Relaxed structures: Cmc21 Ag2GeS3(110) on P42/mnm SnO2(110)

1 cell of Ag2GeS3(110) on 2 of SnO2(110), with [001] along [001]; the film is strained by −0.3% and −1.5% in the plane and +1.2% along its normal. The learned potential PET-MAD placed the film on the substrate, for up to three pairs of terminations. DFT then relaxed up to 6 Å on each side of the interface, with the rest of the substrate held and the rest of the film rigid, and the same atoms of each slab alone.

The interface (16 Ag, 8 Ge, 48 O, 24 S and 24 Sn atoms), relaxed in r2SCAN+rVV10:
120
Lattice="6.4097 0 0 0 6.7203 0 0 0 57.6" pbc="T T F"
O 3.204 0 7.124
O 6.409 0 7.124
O 1.602 2.111 8.297
O 4.807 2.111 8.297
O 1.602 4.6 8.295
O 4.806 4.6 8.295
Sn 1.602 6.716 8.289
Sn 4.807 6.716 8.289
Sn 3.204 3.356 8.56
Sn 6.409 3.356 8.56
O 0.001 6.716 9.737
O 3.206 6.716 9.737
O -0.001 3.359 10.553
O 3.204 3.359 10.553
O 1.603 1.313 11.83
O 4.807 1.313 11.83
O 1.602 5.403 11.831
O 4.807 5.403 11.831
Sn 0 6.718 11.784
Sn 3.205 6.718 11.784
Sn 1.602 3.358 11.873
Sn 4.807 3.358 11.873
O 0 3.36 13.129
O 3.205 3.36 13.129
O 0 0 13.877
O 3.205 0 13.877
Sn 1.602 0 15.183
Sn 4.807 0 15.183
O 1.602 2.054 15.183
O 4.807 2.054 15.183
Sn 0 3.36 15.183
Sn 3.205 3.36 15.183
O 1.602 4.666 15.183
O 4.807 4.666 15.183
O 0 0 16.489
O 3.205 0 16.489
O 0 3.36 17.238
O 3.205 3.36 17.238
Sn 0 0 18.544
Sn 3.205 0 18.544
O 1.602 1.306 18.544
O 4.807 1.306 18.544
Sn 1.602 3.36 18.544
Sn 4.807 3.36 18.544
O 1.602 5.414 18.544
O 4.807 5.414 18.544
O 0 3.36 19.85
O 3.205 3.36 19.85
O 0 0 20.598
O 3.205 0 20.598
O 1.587 2.05 21.91
O 4.816 2.055 21.915
Sn 3.199 3.353 21.892
Sn 6.409 3.368 21.915
O 1.599 4.662 21.884
O 4.804 4.662 21.906
Sn 1.606 6.714 21.893
Sn 4.807 6.72 21.897
O 0.007 6.689 23.188
O 3.205 6.704 23.206
O 3.165 3.347 23.921
O 6.398 3.441 24.01
O 4.835 1.315 25.102
O 1.608 1.322 25.199
Sn 4.729 3.384 25.238
O 1.62 5.429 25.226
Sn 0.018 6.712 25.217
Sn 3.223 0.055 25.261
Sn 1.589 3.365 25.298
O 4.814 5.443 25.303
O 3.161 3.571 26.533
O 6.241 3.056 26.665
S 0.434 6.615 27.73
S 3.599 1.066 27.874
Ge 5.749 1.818 27.98
Ag 3.17 5.325 27.991
Ag 5.743 5.259 29.533
Ag 2.381 2.146 29.8
S 6.356 2.749 29.828
S 3.379 4.497 30.318
Ag 5.693 1.205 31.71
S 3.193 1.116 31.987
Ge 2.683 5.731 31.967
S 0.359 5.646 32.056
S 0.018 2.504 33.827
S 3.562 4.675 33.787
Ge 5.891 4.599 33.907
Ag 2.504 2.375 34.16
S 0.017 5.65 35.731
Ag 5.707 1.411 35.952
Ag 2.499 5.397 36.002
S 3.225 1.159 36.213
Ag 5.705 4.429 37.782
Ge 2.683 2.199 38.043
S 3.221 4.295 38.118
S 0.357 2.126 38.161
S 3.562 1.14 39.862
S 0.018 5.69 39.902
Ge 5.891 1.065 39.982
Ag 2.504 5.56 40.235
S 0.017 2.115 41.806
Ag 5.707 4.597 42.027
Ag 2.499 1.862 42.077
S 3.225 4.345 42.288
Ag 5.705 0.894 43.857
Ge 2.683 5.385 44.118
S 3.221 0.76 44.193
S 0.357 5.311 44.236
S 0.016 2.144 45.973
S 3.551 4.328 45.952
Ge 5.89 4.247 46.059
Ag 2.509 1.98 46.329
S 0.014 5.292 47.891
Ag 5.823 1.07 48.163
Ag 2.521 5.102 48.204
S 3.297 0.847 48.42
Ag 5.524 3.647 49.541
Ge 2.257 2.179 49.764
S 3.189 3.994 50.388
S 0.331 1.643 50.484

The strained slab of Cmc21 Ag2GeS3(110) alone (16 Ag, 8 Ge and 24 S atoms), relaxed in r2SCAN+rVV10:
48
Lattice="6.4097 0 0 0 6.7203 0 0 0 36" pbc="T T F"
S 3.542 1.608 6.537
S 6.393 5.976 6.619
Ge 5.46 1.06 7.268
Ag 2.293 6.362 7.493
S 0.099 2.392 8.615
Ag 2.639 2.224 8.841
Ag 5.747 4.842 8.791
S 3.232 4.705 9.118
Ag 5.705 1.27 10.713
S 3.212 1.126 11.037
Ge 2.694 5.736 10.96
S 0.359 5.645 11.057
S 0.023 2.508 12.818
S 3.567 4.678 12.778
Ge 5.896 4.603 12.898
Ag 2.509 2.378 13.151
S 0.022 5.653 14.722
Ag 5.712 1.415 14.943
Ag 2.504 5.4 14.993
S 3.23 1.163 15.204
Ag 5.71 4.432 16.773
Ge 2.688 2.203 17.034
S 3.226 4.298 17.109
S 0.362 2.129 17.152
S 3.567 1.143 18.853
S 0.023 5.693 18.893
Ge 5.896 1.068 18.973
Ag 2.509 5.563 19.226
S 0.022 2.118 20.797
Ag 5.712 4.6 21.018
Ag 2.504 1.865 21.068
S 3.23 4.348 21.279
Ag 5.71 0.898 22.848
Ge 2.688 5.388 23.109
S 3.226 0.763 23.184
S 0.362 5.314 23.227
S 3.556 4.331 24.943
S 0.021 2.147 24.964
Ge 5.895 4.251 25.05
Ag 2.514 1.983 25.32
S 0.019 5.295 26.882
Ag 5.828 1.073 27.154
Ag 2.526 5.105 27.195
S 3.302 0.85 27.411
Ag 5.529 3.65 28.532
Ge 2.262 2.183 28.755
S 3.194 3.998 29.379
S 0.336 1.646 29.475
